Relaxed structures: P42/mnm TiO2(110) on I4/mmm Pr2O2Te(101)

4 cells of TiO2(110) on 3 of Pr2O2Te(101), with [1-1-2] along [1-3-1]; the film is strained by +4.8% and +3.4% in the plane and −1.0% along its normal. The learned potential PET-MAD placed the film on the substrate, for up to three pairs of terminations. DFT then relaxed up to 6 Å on each side of the interface, with the rest of the substrate held and the rest of the film rigid, and the same atoms of each slab alone.

The interface (126 O, 30 Pr, 15 Te and 48 Ti atoms), relaxed in r2SCAN+rVV10:
219
Lattice="-6.1176 -6.7977 0 6.1176 -6.7977 0 0 0 51.84" pbc="T T F"
Pr 0 -13.185 6.784
Pr -2.039 -6.388 6.784
Pr 2.039 -6.388 6.784
O -4.078 -5.381 6.922
O 0 -5.381 6.922
O 4.078 -5.381 6.922
Te -4.078 -8.828 7.852
Te 0.001 -8.828 7.852
Te 4.079 -8.828 7.852
O 0.001 -12.475 8.895
O -2.039 -5.677 8.895
O 2.04 -5.677 8.895
Pr -2.039 -11.298 9.157
Pr 2.039 -11.298 9.157
Pr 0 -4.501 9.157
Pr -2.039 -7.415 10.534
Pr 2.039 -7.415 10.534
Pr 0 -0.618 10.534
O -4.078 -6.227 10.838
O 0 -6.227 10.838
O 4.079 -6.227 10.838
Te 0 -9.925 11.834
Te -2.039 -3.127 11.834
Te 2.039 -3.127 11.834
O -2.039 -6.832 12.807
O 2.039 -6.832 12.807
O 0 -0.034 12.807
Pr -4.078 -5.705 13.161
Pr 0 -5.705 13.161
Pr 4.078 -5.705 13.161
Pr -2.039 -8.571 14.398
Pr 2.039 -8.571 14.398
Pr 0 -1.773 14.398
O -4.078 -7.444 14.752
O 0 -7.444 14.752
O 4.078 -7.444 14.752
Te 0 -11.148 15.725
Te -2.039 -4.351 15.725
Te 2.039 -4.351 15.725
O -2.039 -8.055 16.697
O 2.039 -8.055 16.697
O 0 -1.258 16.697
Pr -4.078 -6.928 17.052
Pr 0 -6.929 17.052
Pr 4.078 -6.928 17.052
Pr -2.039 -9.794 18.288
Pr 2.039 -9.794 18.288
Pr 0 -2.996 18.288
O -4.078 -8.667 18.642
O 0 -8.667 18.642
O 4.078 -8.667 18.642
Te 0 -12.372 19.615
Te -2.039 -5.574 19.615
Te 2.039 -5.574 19.615
O -2.029 -9.314 20.611
O 2.033 -9.314 20.61
O -0.002 -2.522 20.614
Pr -4.075 -8.152 20.936
Pr 0.002 -8.131 20.932
Pr 4.075 -8.147 20.935
Pr -2.002 -10.924 22.408
Pr 2.013 -10.925 22.412
Pr -0.008 -4.133 22.395
O 0.007 -9.759 22.627
O -2.058 -3.013 22.603
O 2.054 -3.027 22.594
Te 0.014 -13.525 23.428
Te -2.092 -6.707 23.424
Te 2.081 -6.697 23.421
O -0.012 -3.376 24.638
O -1.986 -10.189 24.676
O 2.002 -10.203 24.695
Pr -2.074 -2.319 24.812
Pr 2.068 -2.344 24.798
Pr 0.013 -9.025 24.85
O -4.433 -7.57 26.66
O -1.343 -7.627 26.678
O 1.623 -7.64 26.682
O 4.685 -7.578 26.662
O 0.116 -9.85 27.451
O 3.269 -9.806 27.519
O -2.999 -9.791 27.567
O 0.129 -12.298 27.711
Ti -2.892 -7.377 27.746
O -2.901 -5.487 27.72
O 0.139 -5.462 27.75
O 3.164 -5.482 27.729
O 0.146 -2.962 27.687
Ti 0.123 -0.591 27.72
Ti 3.153 -7.371 27.762
Ti 0.138 -7.348 27.803
Ti -1.427 -10.927 27.887
Ti 1.683 -10.93 27.859
Ti -1.366 -4.114 27.985
Ti 1.643 -4.111 28.009
O -4.445 -7.528 29.102
O -1.401 -7.542 29.122
O 1.67 -7.546 29.128
O 4.715 -7.532 29.105
O -1.398 -10.825 29.691
O 1.666 -10.818 29.671
O -1.402 -4.058 29.767
O 1.669 -4.065 29.785
O 0.136 -12.997 30.993
O 0.132 -8.839 31.048
Ti -4.45 -7.321 30.976
Ti -1.395 -7.317 31.012
Ti 1.675 -7.317 31.018
Ti 4.733 -7.321 30.983
O -2.923 -6.202 31.007
O 0.136 -6.209 31.012
O 3.196 -6.204 31.01
Ti 0.138 -10.629 31.064
O -2.924 -8.831 31.055
O 3.189 -8.833 31.054
Ti -2.944 -3.827 31.098
Ti 0.131 -3.822 31.14
Ti 3.212 -3.825 31.114
O 0.132 -2.031 31.052
O -1.395 -10.88 32.241
O 1.664 -10.88 32.241
O -1.395 -4.083 32.241
O 1.664 -4.083 32.241
O -4.454 -7.483 32.977
O -1.395 -7.483 32.977
O 1.664 -7.483 32.977
O 4.722 -7.483 32.977
O 0.133 -12.187 34.214
Ti -1.394 -10.879 34.216
Ti 1.665 -10.879 34.216
O -2.923 -9.574 34.215
O 0.136 -9.574 34.215
O 3.195 -9.574 34.215
Ti -2.924 -7.48 34.215
Ti 0.135 -7.48 34.215
Ti 3.193 -7.48 34.215
O -2.926 -5.39 34.214
O 0.133 -5.39 34.214
O 3.192 -5.39 34.214
Ti -1.394 -4.082 34.216
Ti 1.665 -4.082 34.216
O 0.136 -2.777 34.215
Ti 0.135 -0.683 34.215
O -4.454 -7.482 35.452
O -1.395 -7.482 35.452
O 1.664 -7.482 35.452
O 4.723 -7.482 35.452
O -1.395 -10.882 36.188
O 1.664 -10.882 36.188
O -1.395 -4.084 36.188
O 1.664 -4.084 36.188
O 0.136 -12.973 37.426
Ti 0.135 -10.879 37.426
O -2.926 -8.789 37.424
O 0.133 -8.789 37.424
O 3.192 -8.789 37.424
Ti -4.453 -7.481 37.426
Ti -1.394 -7.481 37.426
Ti 1.665 -7.481 37.426
Ti 4.723 -7.481 37.426
O -2.923 -6.176 37.426
O 0.136 -6.176 37.426
O 3.195 -6.176 37.426
Ti -2.924 -4.082 37.426
Ti 0.135 -4.082 37.426
Ti 3.193 -4.082 37.426
O 0.133 -1.991 37.424
O -1.395 -10.88 38.662
O 1.664 -10.88 38.662
O -1.395 -4.083 38.662
O 1.664 -4.083 38.662
O -4.454 -7.483 39.398
O -1.395 -7.483 39.398
O 1.664 -7.483 39.398
O 4.722 -7.483 39.398
Ti -2.928 -7.215 40.528
Ti 0.131 -7.215 40.528
Ti 3.19 -7.215 40.528
Ti 0.131 -0.417 40.528
O 0.126 -12.244 40.595
O -2.915 -9.589 40.647
O 0.144 -9.589 40.647
O 3.203 -9.589 40.647
O -2.933 -5.446 40.595
O 0.126 -5.446 40.595
O 3.184 -5.446 40.595
O 0.144 -2.791 40.647
Ti -1.374 -10.697 40.716
Ti 1.685 -10.697 40.716
Ti -1.374 -3.899 40.716
Ti 1.685 -3.899 40.716
O -4.453 -7.442 41.871
O -1.394 -7.442 41.871
O 1.665 -7.442 41.871
O 4.723 -7.442 41.871
O -1.395 -10.926 42.543
O 1.664 -10.926 42.543
O -1.395 -4.128 42.543
O 1.664 -4.128 42.543
Ti -4.453 -7.464 43.667
Ti -1.394 -7.464 43.667
Ti 1.665 -7.464 43.667
Ti 4.724 -7.464 43.667
O -2.902 -8.823 43.929
O 0.157 -8.823 43.929
O 3.216 -8.823 43.929
O 0.157 -2.025 43.929
O 0.148 -13.147 43.989
Ti 0.169 -10.762 43.999
O -2.91 -6.35 43.989
O 0.148 -6.35 43.989
O 3.207 -6.35 43.989
Ti -2.889 -3.964 43.999
Ti 0.17 -3.964 43.999
Ti 3.228 -3.964 43.999
O -1.375 -10.901 45.013
O 1.684 -10.901 45.013
O -1.375 -4.104 45.013
O 1.684 -4.104 45.013

The strained slab of P42/mnm TiO2(110) alone (96 O and 48 Ti atoms), relaxed in r2SCAN+rVV10:
144
Lattice="-6.1176 -6.7977 0 6.1176 -6.7977 0 0 0 32" pbc="T T F"
O -4.451 -7.497 6.812
O -1.392 -7.495 6.812
O 1.667 -7.496 6.812
O 4.725 -7.497 6.812
O -2.922 -9.726 7.844
O 0.137 -9.729 7.842
O 3.195 -9.725 7.844
Ti 3.193 -7.35 7.823
Ti -2.922 -7.35 7.823
Ti 0.136 -7.344 7.823
O 0.137 -2.925 7.845
Ti 0.136 -0.558 7.823
O 0.138 -12.204 7.883
O -2.922 -5.404 7.881
O 0.138 -5.402 7.879
O 3.196 -5.404 7.881
Ti 1.663 -10.85 8.146
Ti -1.392 -10.849 8.146
Ti -1.396 -4.045 8.146
Ti 1.667 -4.047 8.146
O -4.449 -7.498 9.279
O -1.39 -7.495 9.279
O 1.667 -7.495 9.279
O 4.726 -7.498 9.279
O -1.392 -10.832 9.946
O 1.665 -10.833 9.946
O -1.393 -4.035 9.946
O 1.667 -4.035 9.946
Ti -4.447 -7.287 11.107
Ti -1.388 -7.284 11.108
Ti 1.672 -7.285 11.107
Ti 4.73 -7.287 11.107
O 0.139 -12.977 11.182
O -2.923 -8.825 11.223
O 0.135 -8.825 11.223
O 3.194 -8.826 11.223
O -2.92 -6.178 11.183
O 0.139 -6.177 11.183
O 3.198 -6.178 11.183
O 0.136 -2.029 11.223
Ti 0.136 -10.6 11.285
Ti -2.923 -3.803 11.285
Ti 0.136 -3.805 11.285
Ti 3.195 -3.803 11.285
O -1.393 -10.862 12.421
O 1.666 -10.862 12.421
O -1.393 -4.065 12.421
O 1.666 -4.065 12.421
O -4.452 -7.465 13.157
O -1.393 -7.465 13.157
O 1.666 -7.465 13.157
O 4.725 -7.465 13.157
O 0.135 -12.169 14.394
Ti -1.392 -10.861 14.395
Ti 1.667 -10.861 14.395
O -2.921 -9.556 14.395
O 0.138 -9.556 14.395
O 3.197 -9.556 14.395
Ti -2.922 -7.462 14.395
Ti 0.137 -7.462 14.395
Ti 3.196 -7.462 14.395
O -2.924 -5.372 14.394
O 0.135 -5.372 14.394
O 3.194 -5.372 14.394
Ti -1.392 -4.064 14.395
Ti 1.667 -4.064 14.395
O 0.138 -2.759 14.395
Ti 0.137 -0.665 14.395
O -4.452 -7.463 15.632
O -1.393 -7.463 15.632
O 1.666 -7.463 15.632
O 4.725 -7.463 15.632
O -1.393 -10.864 16.367
O 1.666 -10.864 16.367
O -1.393 -4.066 16.367
O 1.666 -4.066 16.367
O 0.138 -12.955 17.606
Ti 0.137 -10.861 17.606
O -2.924 -8.771 17.604
O 0.135 -8.771 17.604
O 3.194 -8.771 17.604
Ti -4.451 -7.462 17.606
Ti -1.392 -7.462 17.606
Ti 1.667 -7.462 17.606
Ti 4.726 -7.462 17.606
O -2.921 -6.157 17.606
O 0.138 -6.158 17.606
O 3.197 -6.158 17.606
Ti -2.922 -4.064 17.606
Ti 0.137 -4.064 17.606
Ti 3.196 -4.064 17.606
O 0.135 -1.973 17.604
O -1.393 -10.862 18.842
O 1.666 -10.862 18.842
O -1.393 -4.065 18.842
O 1.666 -4.065 18.842
O -4.452 -7.465 19.578
O -1.393 -7.465 19.578
O 1.666 -7.465 19.578
O 4.725 -7.465 19.578
Ti -2.925 -7.197 20.707
Ti 0.134 -7.197 20.707
Ti 3.192 -7.197 20.707
Ti 0.134 -0.399 20.707
O 0.128 -12.226 20.775
O -2.913 -9.571 20.826
O 0.146 -9.571 20.826
O 3.205 -9.571 20.826
O -2.931 -5.428 20.775
O 0.128 -5.428 20.775
O 3.187 -5.428 20.775
O 0.146 -2.773 20.826
Ti -1.372 -10.678 20.895
Ti 1.687 -10.678 20.895
Ti -1.372 -3.881 20.895
Ti 1.687 -3.881 20.895
O -4.451 -7.424 22.051
O -1.392 -7.424 22.051
O 1.667 -7.424 22.051
O 4.726 -7.424 22.051
O -1.392 -10.908 22.723
O 1.666 -10.908 22.723
O -1.392 -4.11 22.723
O 1.667 -4.11 22.723
Ti -4.451 -7.446 23.847
Ti -1.392 -7.446 23.847
Ti 1.667 -7.446 23.847
Ti 4.726 -7.446 23.847
O -2.9 -8.805 24.109
O 0.159 -8.805 24.109
O 3.218 -8.805 24.109
O 0.159 -2.007 24.109
O 0.151 -13.129 24.169
Ti 0.172 -10.744 24.179
O -2.908 -6.332 24.169
O 0.151 -6.332 24.169
O 3.209 -6.332 24.169
Ti -2.887 -3.946 24.179
Ti 0.172 -3.946 24.179
Ti 3.231 -3.946 24.179
O -1.373 -10.883 25.193
O 1.686 -10.883 25.193
O -1.373 -4.085 25.193
O 1.686 -4.085 25.193
